Relaxed structures from a DFT study of OH on Se's site in free-standing monolayer 1T-PtSe2

They can include metastable forms and reference structures, such as a clean host or a free molecule. Learned potentials proposed many of the starting structures, and made any amorphous part.

A slab (HOPt25Se49, charge +2, net moment 1 μB), relaxed in r2SCAN+rVV10:
76
Lattice="18.4222 0 0 -9.2111 15.9541 0 0 0 19" pbc="T T F"
Se 1.867 1.051 7.883
Se 16.554 1.055 7.895
Se -0.005 4.278 7.9
Se 5.539 1.069 7.967
Se 9.213 1.077 7.995
Se 12.886 1.072 7.981
Se 3.626 4.224 8.029
Se 14.791 4.224 8.04
Se 7.355 4.264 8.011
Se 11.064 4.263 8.016
Se -1.848 7.446 7.987
Se 1.837 7.449 7.984
Se 5.505 7.441 8.014
Se 12.903 7.437 8.017
Se 9.203 7.458 8.023
Se -3.684 10.631 7.995
Se -0.006 10.638 8.001
Se 3.673 10.64 7.998
Se 7.363 10.659 8.012
Se 11.047 10.652 8.009
Se -5.519 13.82 7.965
Se -1.839 13.83 7.992
Se 1.835 13.835 7.999
Se 5.516 13.828 7.977
Se 9.209 13.897 8.025
Pt 0.002 0.046 9.229
Pt -1.809 3.169 9.244
Pt 1.808 3.165 9.232
Pt 3.689 -0.001 9.266
Pt 7.374 0.003 9.313
Pt 11.054 0.006 9.323
Pt 14.738 0.005 9.284
Pt 5.51 3.19 9.313
Pt 9.21 3.198 9.332
Pt 12.911 3.194 9.325
Pt -0.003 6.371 9.293
Pt 3.667 6.36 9.325
Pt 7.358 6.387 9.345
Pt 11.052 6.388 9.346
Pt 14.747 6.363 9.329
Pt -5.527 9.574 9.332
Pt -1.843 9.564 9.327
Pt 1.839 9.566 9.327
Pt 5.519 9.577 9.335
Pt 9.206 9.59 9.345
Pt -7.375 12.786 9.311
Pt -3.682 12.759 9.311
Pt 0 12.762 9.329
Pt 3.683 12.765 9.322
Pt 7.376 12.791 9.319
O 0.006 2.122 10.147
Se 3.625 2.112 10.602
Se 7.356 2.131 10.638
Se 11.067 2.134 10.645
Se 14.798 2.118 10.617
Se -1.805 5.261 10.623
Se 1.803 5.253 10.618
Se -3.685 8.488 10.648
Se -5.539 11.711 10.638
Se 5.544 11.713 10.646
Se -3.694 14.894 10.628
Se 3.701 14.898 10.643
Se -7.387 14.955 10.601
Se 7.398 14.958 10.612
Se 5.515 5.306 10.665
Se 9.208 5.322 10.667
Se 12.901 5.313 10.668
Se 0.001 8.482 10.65
Se 3.684 8.485 10.65
Se 7.367 8.514 10.67
Se 11.05 8.516 10.668
Se -1.845 11.69 10.655
Se 1.85 11.691 10.659
Se 9.214 11.724 10.663
Se 0.003 14.892 10.654
H 0.012 2.115 11.117

A slab (HOPt25Se49, charge +1), relaxed in r2SCAN+rVV10:
76
Lattice="18.4222 0 0 -9.2111 15.9541 0 0 0 19" pbc="T T F"
Se 1.864 1.051 7.889
Se 16.56 1.052 7.889
Se 0.001 4.279 7.889
Se 5.532 1.064 7.975
Se 9.212 1.062 7.993
Se 12.892 1.064 7.975
Se 3.63 4.223 8.026
Se 7.355 4.249 8.002
Se 11.069 4.249 8.002
Se 14.794 4.223 8.026
Se -1.844 7.45 7.975
Se 1.845 7.45 7.975
Se 5.515 7.436 8.002
Se 9.212 7.445 8.003
Se 12.909 7.436 8.002
Se -3.682 10.637 7.994
Se 0.001 10.637 7.998
Se 3.684 10.637 7.994
Se 7.372 10.651 8.002
Se 11.052 10.651 8.002
Se -5.523 13.823 7.975
Se -1.84 13.827 7.998
Se 1.842 13.827 7.998
Se 5.525 13.823 7.975
Se 9.212 13.89 8.026
Pt 0.001 0.042 9.229
Pt -1.805 3.17 9.229
Pt 1.806 3.17 9.229
Pt 3.68 0.003 9.277
Pt 7.367 0.002 9.315
Pt 11.057 0.002 9.315
Pt 14.743 0.003 9.277
Pt 5.507 3.189 9.313
Pt 9.212 3.189 9.319
Pt 12.917 3.189 9.313
Pt -3.671 6.365 9.313
Pt 0.001 6.376 9.278
Pt 3.673 6.365 9.313
Pt 7.365 6.379 9.324
Pt 11.059 6.379 9.324
Pt -5.524 9.573 9.319
Pt -1.842 9.569 9.315
Pt 1.844 9.569 9.315
Pt 5.526 9.573 9.319
Pt 9.212 9.578 9.325
Pt -7.377 12.782 9.313
Pt -3.687 12.765 9.315
Pt 0.001 12.764 9.322
Pt 3.688 12.765 9.315
Pt 7.379 12.782 9.313
O 0.001 2.127 10.142
Se 3.619 2.12 10.605
Se 7.355 2.136 10.631
Se 11.069 2.136 10.631
Se 14.805 2.12 10.605
Se -1.802 5.265 10.606
Se 1.804 5.265 10.606
Se 5.518 5.313 10.65
Se 9.212 5.319 10.645
Se 12.906 5.313 10.649
Se -3.683 8.492 10.631
Se 0.001 8.489 10.632
Se 3.685 8.492 10.631
Se 7.371 8.508 10.645
Se 11.053 8.508 10.645
Se -5.54 11.708 10.631
Se -1.846 11.697 10.643
Se 1.848 11.697 10.643
Se 5.542 11.708 10.631
Se 9.212 11.711 10.65
Se -3.701 14.901 10.631
Se 0.001 14.897 10.643
Se 3.702 14.901 10.631
Se -7.395 14.952 10.606
Se 7.396 14.952 10.606
H 0.001 2.128 11.111

A slab (HOPt25Se49, net moment 1 μB), relaxed in r2SCAN+rVV10:
76
Lattice="18.4222 0 0 -9.2111 15.9541 0 0 0 19" pbc="T T F"
Se 14.632 4.316 7.838
Se 1.902 1.029 7.866
Se 5.544 1.064 7.932
Se 9.215 1.067 7.936
Se 12.905 1.062 7.924
Se 16.609 1.08 7.925
Se 0 4.221 7.925
Se 11.019 4.267 7.92
Se -1.836 7.438 7.924
Se 12.868 7.469 7.92
Se -3.685 10.632 7.936
Se 0.009 10.628 7.948
Se -5.518 13.812 7.932
Se -1.831 13.821 7.94
Se 1.854 13.823 7.948
Se 3.623 4.231 7.993
Se 7.345 4.264 7.953
Se 1.846 7.434 7.957
Se 5.498 7.443 7.985
Se 9.18 7.464 7.957
Se 3.686 10.636 7.968
Se 7.357 10.663 7.984
Se 11.033 10.653 7.953
Se 5.538 13.83 7.957
Se 9.201 13.892 7.993
Pt 0.053 0.036 9.23
Pt 1.838 3.128 9.23
Pt 12.888 3.206 9.225
Pt 16.539 3.215 9.181
Pt 14.722 6.381 9.225
Pt -5.501 15.939 9.247
Pt 11.064 0.006 9.257
Pt 14.755 0.021 9.251
Pt 5.51 3.185 9.274
Pt 9.199 3.194 9.263
Pt -0.009 6.357 9.251
Pt 3.662 6.358 9.301
Pt 7.352 6.384 9.291
Pt 11.038 6.391 9.254
Pt -1.842 9.561 9.257
Pt 1.84 9.563 9.282
Pt 5.519 9.578 9.303
Pt 9.201 9.587 9.291
Pt 12.887 9.582 9.263
Pt -7.372 12.781 9.274
Pt -3.676 12.756 9.262
Pt 0.008 12.759 9.268
Pt 3.692 12.77 9.282
Pt 7.378 12.795 9.301
Pt -1.831 15.951 9.262
O 0.253 1.982 10.218
Se 14.752 2.163 10.539
Se -1.866 5.289 10.539
Se 3.67 2.09 10.591
Se 7.363 2.123 10.588
Se 11.058 2.138 10.572
Se 1.794 5.243 10.589
Se 5.515 5.3 10.62
Se 9.207 5.319 10.591
Se 12.887 5.324 10.555
Se -3.691 8.5 10.571
Se -0.011 8.487 10.587
Se 3.674 8.495 10.615
Se 7.366 8.511 10.621
Se 11.051 8.512 10.591
Se -5.526 11.707 10.588
Se -1.838 11.689 10.586
Se 1.845 11.699 10.601
Se 5.534 11.716 10.615
Se 9.221 11.719 10.62
Se -7.343 14.922 10.591
Se -3.668 14.881 10.59
Se 0.011 14.892 10.586
Se 3.698 14.911 10.587
Se 7.41 14.97 10.589
H 0.444 1.871 11.162

A slab (HOPt25Se49, net moment 1 μB), relaxed in r2SCAN+rVV10:
76
Lattice="18.4222 0 0 -9.2111 15.9541 0 0 0 19" pbc="T T F"
Se 14.595 4.338 8.088
Se 1.925 1.016 8.174
Se 5.555 1.057 8.221
Se 9.223 1.062 8.217
Se 12.916 1.057 8.207
Se 7.347 4.266 8.231
Se 11.011 4.27 8.188
Se -1.825 7.432 8.207
Se 9.172 7.469 8.235
Se 12.862 7.475 8.188
Se -3.677 10.627 8.217
Se 0.019 10.622 8.236
Se 11.032 10.65 8.231
Se -5.506 13.807 8.221
Se -1.82 13.815 8.226
Se 1.864 13.818 8.236
Se 16.635 1.089 8.253
Se 0.006 4.195 8.253
Se 3.616 4.223 8.297
Se 1.848 7.423 8.258
Se 5.493 7.439 8.28
Se 3.692 10.633 8.263
Se 7.358 10.669 8.28
Se 5.55 13.834 8.258
Se 9.205 13.903 8.297
Pt 11.073 0.003 9.541
Pt 9.203 3.192 9.54
Pt 12.879 3.211 9.492
Pt 16.511 3.231 9.468
Pt 11.034 6.394 9.523
Pt 14.713 6.387 9.492
Pt -5.531 9.58 9.54
Pt -1.835 9.555 9.541
Pt -3.664 12.748 9.548
Pt -5.48 15.928 9.547
Pt -1.818 15.945 9.548
Pt 0.086 0.037 9.556
Pt 14.766 0.023 9.551
Pt 1.853 3.099 9.556
Pt 5.521 3.179 9.56
Pt -0.005 6.347 9.551
Pt 3.663 6.35 9.603
Pt 7.353 6.383 9.576
Pt 1.846 9.558 9.575
Pt 5.522 9.576 9.598
Pt 9.203 9.587 9.577
Pt -7.361 12.775 9.56
Pt 0.018 12.754 9.556
Pt 3.7 12.768 9.575
Pt 7.386 12.799 9.603
O 0.527 1.824 10.694
Se 11.064 2.139 10.848
Se 14.735 2.175 10.825
Se -1.884 5.297 10.825
Se 12.879 5.328 10.825
Se -3.689 8.495 10.849
Se 3.707 2.081 10.89
Se 7.375 2.12 10.87
H -0.305 2.304 10.875
Se 1.798 5.233 10.899
Se 5.524 5.293 10.91
Se 9.212 5.318 10.867
Se -0.007 8.483 10.877
Se 3.678 8.491 10.912
Se 7.371 8.508 10.911
Se 11.054 8.509 10.868
Se -5.516 11.699 10.87
Se -1.828 11.681 10.872
Se 1.852 11.694 10.891
Se 5.54 11.715 10.912
Se 9.232 11.716 10.91
Se -7.317 14.895 10.89
Se -3.647 14.869 10.882
Se 0.024 14.888 10.872
Se 3.704 14.911 10.877
Se 7.421 14.973 10.899

A slab (HOPt25Se49, net moment 1 μB), relaxed in r2SCAN+rVV10:
76
Lattice="18.4222 0 0 -9.2111 15.9541 0 0 0 19" pbc="T T F"
Se 1.855 1.057 7.902
Se 16.571 1.059 7.905
Se 0 4.263 7.907
Se 5.531 1.066 7.963
Se 9.212 1.067 7.978
Se 12.894 1.066 7.963
Se 3.671 4.248 7.975
Se 14.75 4.249 7.972
Se 7.369 4.256 7.984
Se 11.053 4.256 7.983
Se -1.844 7.446 7.964
Se 1.846 7.446 7.965
Se 5.527 7.446 7.986
Se 9.211 7.447 7.995
Se 12.896 7.447 7.984
Se -3.686 10.635 7.978
Se 0.001 10.635 7.977
Se 3.687 10.635 7.98
Se 7.37 10.639 7.987
Se 11.053 10.638 7.986
Se -5.526 13.823 7.964
Se -1.842 13.827 7.976
Se 1.844 13.827 7.977
Se 5.528 13.824 7.965
Se 9.211 13.849 7.979
Pt 0.002 0.016 9.218
Pt -1.834 3.185 9.219
Pt 1.834 3.183 9.217
Pt 3.68 0.004 9.269
Pt 7.367 0.002 9.297
Pt 11.057 0.003 9.297
Pt 14.744 0.004 9.27
Pt 5.508 3.19 9.296
Pt 9.212 3.19 9.308
Pt 12.915 3.19 9.295
Pt -3.673 6.366 9.296
Pt 0 6.373 9.27
Pt 3.674 6.366 9.298
Pt 7.365 6.38 9.314
Pt 11.059 6.38 9.313
Pt -5.525 9.574 9.309
Pt -1.842 9.569 9.297
Pt 1.843 9.569 9.298
Pt 5.526 9.574 9.311
Pt 9.212 9.579 9.315
Pt -7.376 12.782 9.298
Pt -3.687 12.765 9.297
Pt 0.001 12.763 9.3
Pt 3.688 12.765 9.299
Pt 7.378 12.782 9.299
O 0.006 2.116 10.125
Se 3.633 2.121 10.595
Se 7.359 2.13 10.62
Se 11.065 2.13 10.62
Se 14.789 2.123 10.596
Se -1.812 5.275 10.595
Se 1.812 5.272 10.595
Se 5.515 5.311 10.63
Se 9.212 5.317 10.634
Se 12.909 5.311 10.628
Se -3.68 8.498 10.621
Se 0 8.495 10.615
Se 3.681 8.498 10.622
Se 7.368 8.51 10.636
Se 11.055 8.51 10.635
Se -5.533 11.709 10.621
Se -1.843 11.698 10.623
Se 1.845 11.699 10.623
Se 5.535 11.709 10.623
Se 9.212 11.716 10.631
Se -7.389 14.941 10.596
Se -3.695 14.898 10.615
Se 0.001 14.893 10.622
Se 3.697 14.898 10.615
Se 7.392 14.942 10.596
H 0.012 2.107 11.098

A slab (HOPt25Se49, charge -1), relaxed in r2SCAN+rVV10:
76
Lattice="18.4222 0 0 -9.2111 15.9541 0 0 0 19" pbc="T T F"
Se 14.465 4.413 8.019
Se 1.945 1.005 8.222
Se 10.984 4.274 8.232
Se 12.845 7.496 8.232
Se 5.565 1.059 8.279
Se 9.225 1.067 8.269
Se 12.923 1.057 8.25
Se 16.654 1.098 8.316
Se 0.008 4.174 8.316
Se 7.346 4.271 8.294
Se -1.822 7.426 8.25
Se 1.858 7.417 8.313
Se 5.496 7.442 8.347
Se 9.162 7.474 8.3
Se -3.68 10.623 8.269
Se 0.027 10.616 8.28
Se 3.699 10.628 8.321
Se 11.028 10.649 8.294
Se 7.357 10.666 8.347
Se -5.503 13.797 8.279
Se -1.814 13.811 8.271
Se 1.873 13.815 8.28
Se 5.56 13.829 8.313
Se 3.63 4.225 8.352
Se 9.21 13.89 8.352
Pt 12.875 3.212 9.523
Pt 16.508 3.233 9.518
Pt 14.71 6.39 9.523
Pt 0.104 0.033 9.6
Pt 11.08 0.004 9.584
Pt 14.775 0.031 9.597
Pt 1.866 3.085 9.601
Pt 5.523 3.173 9.626
Pt 9.196 3.192 9.599
Pt -0.008 6.335 9.597
Pt 7.351 6.382 9.644
Pt 11.033 6.394 9.572
Pt -1.832 9.549 9.584
Pt -5.535 9.586 9.599
Pt 1.848 9.553 9.627
Pt 9.202 9.589 9.644
Pt -3.656 12.743 9.6
Pt 0.024 12.75 9.6
Pt -7.355 12.776 9.626
Pt 3.705 12.769 9.627
Pt -5.467 15.921 9.602
Pt -1.81 15.941 9.6
Pt 3.663 6.345 9.666
Pt 5.523 9.576 9.666
Pt 7.39 12.802 9.666
H -0.369 2.341 10.649
O 0.498 1.841 10.7
Se 14.728 2.196 10.843
Se -1.906 5.293 10.844
Se 12.886 5.324 10.844
Se 7.375 2.101 10.941
Se 11.064 2.132 10.9
Se 1.792 5.216 10.945
Se 9.215 5.313 10.925
Se -3.683 8.499 10.9
Se -0.009 8.476 10.921
Se 11.06 8.509 10.925
Se -5.501 11.709 10.941
Se -1.818 11.677 10.918
Se 1.854 11.694 10.94
Se -3.632 14.861 10.936
Se 0.032 14.882 10.918
Se 3.709 14.916 10.921
Se 7.433 14.986 10.945
Se 3.71 2.062 10.956
Se 5.522 5.285 10.976
Se 3.674 8.49 10.975
Se 7.371 8.509 10.981
Se 5.539 11.72 10.975
Se 9.238 11.722 10.977
Se -7.299 14.902 10.956

A slab (HOPt25Se49, charge -1, net moment 2 μB), relaxed in r2SCAN+rVV10:
76
Lattice="18.4222 0 0 -9.2111 15.9541 0 0 0 19" pbc="T T F"
Se 14.585 4.343 8.071
Se 1.904 1.028 8.156
Se 5.547 1.051 8.188
Se 9.219 1.066 8.188
Se 12.911 1.064 8.178
Se 16.634 1.08 8.22
Se 0.013 4.2 8.22
Se 3.643 4.225 8.236
Se 7.354 4.267 8.194
Se 11.014 4.272 8.166
Se -1.834 7.433 8.178
Se 1.849 7.419 8.225
Se 5.511 7.45 8.24
Se 9.173 7.468 8.21
Se 12.861 7.471 8.166
Se -3.682 10.629 8.188
Se 0.012 10.624 8.194
Se 3.691 10.633 8.221
Se 7.358 10.648 8.24
Se 11.036 10.644 8.194
Se -5.505 13.816 8.188
Se -1.83 13.82 8.187
Se 1.859 13.823 8.194
Se 5.553 13.835 8.225
Se 9.217 13.879 8.237
Pt 16.529 3.221 9.435
Pt 0.068 0.017 9.525
Pt 11.07 0.003 9.508
Pt 14.763 0.021 9.518
Pt 1.862 3.125 9.524
Pt 5.521 3.18 9.525
Pt 9.205 3.192 9.514
Pt 12.876 3.213 9.474
Pt -0.005 6.35 9.518
Pt 7.352 6.38 9.545
Pt 11.038 6.391 9.503
Pt 14.709 6.389 9.474
Pt -5.531 9.578 9.514
Pt -1.836 9.558 9.508
Pt 1.844 9.56 9.533
Pt 9.205 9.589 9.545
Pt -7.362 12.774 9.525
Pt -3.669 12.753 9.515
Pt 0.015 12.755 9.515
Pt 3.697 12.769 9.533
Pt -5.492 15.935 9.519
Pt -1.825 15.947 9.515
Pt 3.657 6.344 9.566
Pt 5.52 9.577 9.561
Pt 7.388 12.807 9.566
O 0.534 1.82 10.679
Se 7.367 2.118 10.842
Se 11.066 2.13 10.828
Se 14.75 2.171 10.792
Se -1.873 5.287 10.792
Se 9.209 5.315 10.841
Se 12.886 5.324 10.815
Se -3.68 8.497 10.828
Se -0.007 8.489 10.841
Se 11.055 8.513 10.841
Se -5.519 11.707 10.842
Se -1.828 11.685 10.835
Se -3.653 14.873 10.849
Se 0.02 14.886 10.835
Se 3.699 14.908 10.841
Se 3.708 2.091 10.857
H -0.282 2.291 10.929
Se 1.782 5.235 10.878
Se 5.517 5.295 10.869
Se 3.675 8.504 10.875
Se 7.367 8.511 10.873
Se 1.851 11.695 10.85
Se 5.527 11.712 10.875
Se 9.227 11.72 10.869
Se -7.325 14.89 10.857
Se 7.411 14.985 10.878

A slab (HOPt25Se49, charge -2, net moment 1 μB), relaxed in r2SCAN+rVV10:
76
Lattice="18.4222 0 0 -9.2111 15.9541 0 0 0 19" pbc="T T F"
Se 14.452 4.42 8.009
Se 1.935 1.01 8.226
Se 10.985 4.275 8.238
Se 12.844 7.495 8.238
Se 5.563 1.041 8.27
Se 9.224 1.069 8.266
Se 12.928 1.057 8.251
Se 16.657 1.094 8.329
Se 0.013 4.174 8.328
Se 3.632 4.218 8.343
Se 7.349 4.269 8.29
Se -1.82 7.422 8.251
Se 1.861 7.411 8.331
Se 9.162 7.474 8.315
Se -3.683 10.623 8.266
Se 0.024 10.613 8.273
Se 3.698 10.629 8.336
Se 11.031 10.647 8.29
Se -5.489 13.808 8.271
Se -1.832 13.822 8.255
Se 1.875 13.819 8.274
Se 5.567 13.829 8.332
Se 9.217 13.891 8.343
Se 5.497 7.442 8.368
Se 7.358 10.664 8.369
Pt 12.875 3.212 9.524
Pt 16.515 3.229 9.529
Pt 14.71 6.39 9.524
Pt 0.1 0.027 9.61
Pt 11.081 0.002 9.582
Pt 14.775 0.032 9.608
Pt 1.87 3.092 9.61
Pt 5.526 3.179 9.625
Pt 9.195 3.194 9.6
Pt -0.008 6.334 9.608
Pt 11.034 6.394 9.579
Pt -1.83 9.548 9.582
Pt 1.843 9.557 9.635
Pt 12.886 9.586 9.6
Pt -3.655 12.744 9.595
Pt 0.031 12.746 9.593
Pt -7.358 12.771 9.625
Pt 3.699 12.771 9.635
Pt -5.471 15.923 9.602
Pt -1.81 15.939 9.594
Pt 3.661 6.332 9.681
Pt 7.35 6.374 9.655
Pt 5.52 9.577 9.68
Pt 9.209 9.593 9.655
Pt 7.401 12.81 9.682
O 0.506 1.836 10.721
H -0.359 2.335 10.67
Se 14.728 2.201 10.848
Se -1.91 5.291 10.847
Se 12.892 5.321 10.85
Se 7.374 2.096 10.94
Se 11.068 2.128 10.902
Se 9.218 5.308 10.934
Se -3.677 8.496 10.902
Se -0.015 8.478 10.929
Se 11.066 8.509 10.934
Se -5.497 11.712 10.94
Se -1.816 11.677 10.908
Se -3.631 14.86 10.93
Se 0.033 14.88 10.908
Se 3.704 14.92 10.929
Se 3.715 2.065 10.953
Se 1.782 5.211 10.967
Se 5.521 5.291 10.99
Se 3.673 8.5 10.991
Se 7.367 8.51 10.991
Se 1.865 11.687 10.956
Se 5.529 11.715 10.991
Se 9.232 11.719 10.991
Se -7.299 14.896 10.954
Se 7.432 14.998 10.967

A slab (HOPt25Se49, charge +1), relaxed in HSE06:
76
Lattice="18.4601 0 0 -9.23 15.9869 0 0 0 19" pbc="T T F"
Se 1.882 1.045 7.905
Se 16.606 1.045 7.905
Se 0.014 4.281 7.905
Se 5.557 1.057 7.988
Se 9.244 1.055 8.004
Se 12.932 1.057 7.987
Se 3.645 4.22 8.039
Se 7.383 4.249 8.011
Se 11.105 4.249 8.009
Se 14.844 4.219 8.037
Se 5.539 7.443 8.011
Se 12.949 7.443 8.009
Se -1.833 7.457 7.987
Se 1.861 7.457 7.988
Se 9.244 7.453 8.009
Se -3.676 10.652 8.004
Se 0.014 10.652 8.011
Se 3.703 10.652 8.005
Se 7.399 10.666 8.011
Se 11.088 10.666 8.011
Se -5.521 13.844 7.988
Se -1.831 13.847 8.011
Se 1.858 13.847 8.011
Se 5.549 13.844 7.988
Se 9.244 13.917 8.039
Pt 0.014 0.036 9.228
Pt -1.793 3.167 9.228
Pt 1.822 3.167 9.228
Pt 5.532 3.188 9.302
Pt 9.244 3.188 9.306
Pt 12.956 3.187 9.3
Pt -3.666 6.37 9.3
Pt 0.014 6.382 9.27
Pt 3.694 6.371 9.302
Pt 7.394 6.385 9.31
Pt 11.094 6.385 9.309
Pt -5.523 9.585 9.305
Pt -1.833 9.581 9.305
Pt 1.86 9.581 9.306
Pt 5.55 9.585 9.306
Pt 9.244 9.589 9.31
Pt -7.378 12.8 9.302
Pt -3.681 12.783 9.306
Pt 0.014 12.782 9.314
Pt 3.708 12.783 9.306
Pt 7.406 12.8 9.302
Pt -5.528 15.981 9.269
Pt -1.834 15.981 9.306
Pt 1.862 15.981 9.305
Pt 5.556 15.982 9.27
O 0.018 2.122 10.131
Se 3.644 2.118 10.574
Se 7.384 2.134 10.597
Se 11.105 2.134 10.596
Se 14.844 2.118 10.574
Se -1.796 5.27 10.574
Se 1.823 5.27 10.574
Se 5.544 5.317 10.615
Se 9.244 5.323 10.608
Se 12.944 5.316 10.613
Se -3.68 8.5 10.596
Se 0.013 8.5 10.601
Se 3.707 8.502 10.597
Se 7.399 8.518 10.609
Se 11.088 8.517 10.608
Se -5.54 11.722 10.597
Se -1.838 11.712 10.612
Se 1.865 11.713 10.612
Se 5.567 11.723 10.597
Se 9.244 11.725 10.615
Se -3.694 14.922 10.601
Se 0.014 14.92 10.612
Se 3.721 14.923 10.601
Se -7.396 14.97 10.574
Se 7.424 14.971 10.574
H 0.021 2.12 11.095

A slab (HOPt25Se49, net moment 1 μB), relaxed in HSE06:
76
Lattice="18.4601 0 0 -9.23 15.9869 0 0 0 19" pbc="T T F"
Se 14.61 4.355 8.093
Se 1.932 1.016 8.194
Se 5.566 1.058 8.238
Se 9.24 1.065 8.232
Se 12.94 1.059 8.222
Se 7.359 4.276 8.246
Se 11.029 4.281 8.2
Se -1.831 7.448 8.222
Se 9.186 7.486 8.249
Se 12.883 7.493 8.2
Se -3.686 10.65 8.232
Se 11.052 10.673 8.246
Se -5.517 13.835 8.238
Se -1.825 13.843 8.243
Se 16.673 1.083 8.27
Se 0.015 4.204 8.27
Se 3.619 4.228 8.317
Se 1.852 7.438 8.276
Se 5.501 7.455 8.298
Se 0.019 10.644 8.253
Se 3.698 10.655 8.281
Se 7.37 10.693 8.298
Se 1.867 13.846 8.253
Se 5.56 13.861 8.276
Se 9.224 13.936 8.317
Pt 16.543 3.239 9.45
Pt 11.094 0.004 9.534
Pt 14.795 0.024 9.545
Pt 9.219 3.2 9.532
Pt 12.896 3.221 9.481
Pt -0.007 6.36 9.545
Pt 11.051 6.409 9.514
Pt 14.735 6.406 9.481
Pt -1.84 9.575 9.534
Pt 12.915 9.601 9.532
Pt -3.672 12.774 9.543
Pt -5.489 15.959 9.545
Pt -1.822 15.978 9.543
Pt 0.09 0.037 9.563
Pt 1.859 3.101 9.563
Pt 5.533 3.185 9.555
Pt 3.669 6.363 9.6
Pt 7.365 6.397 9.57
Pt 1.849 9.577 9.571
Pt 5.532 9.596 9.594
Pt 9.219 9.608 9.57
Pt -7.376 12.801 9.555
Pt 0.017 12.78 9.551
Pt 3.706 12.795 9.571
Pt 7.4 12.826 9.6
O 0.538 1.821 10.677
Se 7.389 2.124 10.842
Se 11.082 2.144 10.819
Se 14.76 2.185 10.786
Se -1.896 5.309 10.786
Se 9.229 5.33 10.838
Se 12.9 5.342 10.792
Se -3.699 8.515 10.819
Se -0.01 8.5 10.849
Se 11.075 8.528 10.838
Se -5.529 11.723 10.842
Se -1.832 11.704 10.845
Se 0.024 14.919 10.845
Se 3.71 14.943 10.849
Se 3.721 2.084 10.866
H -0.276 2.291 10.907
Se 1.801 5.245 10.873
Se 5.535 5.303 10.884
Se 3.685 8.508 10.886
Se 7.385 8.526 10.884
Se 1.855 11.719 10.865
Se 5.55 11.739 10.886
Se 9.251 11.739 10.884
Se -7.328 14.92 10.866
Se -3.652 14.898 10.857
Se 7.434 15.002 10.873

A slab (HOPt25Se49, net moment 1 μB), relaxed in HSE06:
76
Lattice="18.4601 0 0 -9.23 15.9869 0 0 0 19" pbc="T T F"
Se 1.859 1.059 7.921
Se 16.604 1.06 7.923
Se 0 4.272 7.925
Se 5.541 1.068 7.975
Se 9.23 1.069 7.987
Se 12.92 1.068 7.975
Se 3.677 4.256 7.986
Se 7.383 4.265 7.994
Se 11.076 4.265 7.993
Se 14.781 4.257 7.982
Se -1.848 7.461 7.976
Se 1.849 7.461 7.977
Se 5.537 7.461 7.996
Se 9.229 7.463 8.005
Se 12.922 7.461 7.995
Se -3.694 10.657 7.988
Se 0 10.657 7.987
Se 3.694 10.657 7.989
Se 7.385 10.661 7.998
Se 11.075 10.661 7.997
Se -5.539 13.852 7.976
Se -1.846 13.855 7.987
Se 1.847 13.855 7.987
Se 5.539 13.852 7.977
Se 9.23 13.88 7.991
Pt 0.001 0.016 9.217
Pt -1.838 3.191 9.215
Pt 1.838 3.189 9.216
Pt 3.688 0.003 9.261
Pt 7.382 0.002 9.285
Pt 11.079 0.002 9.285
Pt 14.773 0.004 9.262
Pt 5.521 3.196 9.285
Pt 9.23 3.197 9.295
Pt 12.939 3.197 9.283
Pt -3.682 6.381 9.285
Pt 0 6.387 9.262
Pt 3.682 6.38 9.287
Pt 7.38 6.393 9.302
Pt 11.08 6.393 9.301
Pt -5.537 9.594 9.297
Pt -1.846 9.588 9.286
Pt 1.846 9.588 9.287
Pt 5.537 9.594 9.298
Pt 9.23 9.598 9.303
Pt -7.391 12.807 9.288
Pt -3.694 12.791 9.286
Pt 0 12.789 9.288
Pt 3.695 12.791 9.287
Pt 7.392 12.807 9.288
O 0.005 2.118 10.111
Se 3.648 2.126 10.565
Se 7.374 2.134 10.586
Se 11.086 2.135 10.585
Se 14.812 2.128 10.564
Se -1.82 5.29 10.563
Se 1.819 5.288 10.564
Se 5.527 5.322 10.596
Se 9.23 5.328 10.6
Se 12.933 5.323 10.594
Se -3.689 8.516 10.587
Se 0 8.514 10.583
Se 3.689 8.516 10.588
Se 7.383 8.528 10.603
Se 11.078 8.528 10.602
Se -5.545 11.733 10.588
Se -1.848 11.722 10.589
Se 1.848 11.723 10.59
Se 5.545 11.733 10.589
Se 9.23 11.738 10.599
Se -3.7 14.927 10.583
Se 0 14.924 10.588
Se 3.701 14.927 10.583
Se -7.402 14.966 10.566
Se 7.404 14.967 10.566
H 0.007 2.113 11.079
